Relaxed crystal structures

Ag3Pb2Sn3P6 (I-43m), relaxed in r2SCAN:
{"group": "I-43m", "cell": {"a": 10.999}, "sites": [["Ag", "12e", 0.1873, 0, 0], ["Sn", "12d", 0.25, 0.5, 0], ["Pb", "8c", 0.2904, 0.2904, 0.2904], ["P", "24g", 0.1212, 0.1212, 0.3529]]}

Ag6Sn7Ge3P12 (R3), relaxed in r2SCAN:
{"group": "R3", "cell": {"a": 15.186, "c": 9.285}, "sites": [["Ag", "9b", 0.8732, 0.932, 0.127], ["Ag", "9b", 0.1269, 0.0615, 0.872], ["Sn", "3a", 0, 0, 0.5813], ["Sn", "9b", 0.6132, 0.8035, 0.8044], ["Sn", "9b", 0.0004, 0.753, 0.4994], ["Ge", "9b", -0.0012, 0.2522, 0.4966], ["P", "9b", 0.0675, 0.156, 0.4041], ["P", "9b", 0.1538, 0.321, 0.0719], ["P", "9b", 0.754, 0.7553, 0.7503], ["P", "9b", 0.0074, 0.7665, 0.7687]]}

Ag3Sn4SiP6 (I-42m), relaxed in r2SCAN:
{"group": "I-42m", "cell": {"a": 10.648, "c": 10.951}, "sites": [["Ag", "8f", 0.1918, 0, 0], ["Ag", "4e", 0, 0, 0.1878], ["Si", "4d", 0, 0.5, 0.25], ["Sn", "8g", 0.2593, 0, 0.5], ["Sn", "8i", 0.2902, 0.2902, 0.2897], ["P", "8i", 0.1246, 0.1246, 0.3568], ["P", "16j", 0.3598, 0.1109, 0.1353]]}

Ag6Sn9GeP12 (I-4), relaxed in r2SCANh:
{"group": "I-4", "cell": {"a": 10.807, "c": 10.93}, "sites": [["Ag", "8g", 0.189, -0.0039, 0.0043], ["Ag", "4e", 0, 0, 0.1882], ["Ge", "2d", 0, 0.5, 0.75], ["Sn", "2c", 0, 0.5, 0.25], ["Sn", "8g", 0.2533, 0.0006, 0.4974], ["Sn", "8g", 0.2899, 0.2859, 0.2876], ["P", "8g", 0.1221, 0.1253, 0.3539], ["P", "8g", 0.3594, 0.1142, 0.1313], ["P", "8g", 0.1238, 0.3495, 0.1235]]}

Ag2AuSn5P6 (I-42m), relaxed in r2SCANh:
{"group": "I-42m", "cell": {"a": 10.982, "c": 10.685}, "sites": [["Ag", "8f", 0.1864, 0, 0], ["Au", "4e", 0, 0, 0.1929], ["Sn", "4d", 0, 0.5, 0.25], ["Sn", "8g", 0.2473, 0, 0.5], ["Sn", "8i", 0.286, 0.286, 0.2887], ["P", "8i", 0.1211, 0.1211, 0.347], ["P", "16j", 0.3526, 0.1241, 0.1216]]}

Ag2AuSn5P6 (I-42m), relaxed in r2SCAN:
{"group": "I-42m", "cell": {"a": 10.996, "c": 10.707}, "sites": [["Ag", "8f", 0.1864, 0, 0], ["Au", "4e", 0, 0, 0.1918], ["Sn", "4d", 0, 0.5, 0.25], ["Sn", "8g", 0.2472, 0, 0.5], ["Sn", "8i", 0.2862, 0.2862, 0.2891], ["P", "8i", 0.1208, 0.1208, 0.3463], ["P", "16j", 0.352, 0.1239, 0.1215]]}

Ag2AuSn5P6 (Cm), relaxed in r2SCAN:
{"group": "Cm", "cell": {"a": 10.998, "b": 15.341, "c": 9.409, "beta": 125.36}, "sites": [["Au", "4b", 0.095, 0.0924, 0.19], ["Ag", "4b", 0.9192, 0.096, 0.8114], ["Ag", "2a", 0.1955, 0, 0.0016], ["Ag", "2a", 0.8159, 0, -0.0086], ["Sn", "2a", 0.5768, 0, 0.5634], ["Sn", "2a", 0.0032, 0, 0.4135], ["Sn", "4b", 0.7164, 0.2878, -0.0164], ["Sn", "4b", 0.6296, 0.1264, 0.2376], ["Sn", "4b", 0.3757, 0.1253, 0.7342], ["Sn", "4b", 0.5013, 0.2506, 0.484], ["P", "2a", 0.4812, 0, 0.235], ["P", "2a", 0.2317, 0, 0.7445], ["P", "4b", 0.6489, 0.1232, -0.0167], ["P", "4b", 0.3598, 0.1138, 0.4553], ["P", "4b", 0.9938, 0.2338, 0.211], ["P", "4b", 0.7638, 0.2357, 0.7537], ["P", "4b", 0.8892, 0.1141, 0.5158]]}

Ag2AuSn5P6 (P-3m1), relaxed in r2SCAN:
{"group": "P-3m1", "cell": {"a": 3.884, "c": 23.382}, "sites": [["Au", "1a", 0, 0, 0], ["Sn", "2d", "1/3", "2/3", 0.9207], ["P", "2d", "1/3", "2/3", 0.1333], ["Ag", "2d", "1/3", "2/3", 0.2373], ["P", "2c", 0, 0, 0.2984], ["Sn", "2d", "1/3", "2/3", 0.641], ["P", "2d", "1/3", "2/3", 0.434], ["Sn", "1b", 0, 0, 0.5]]}
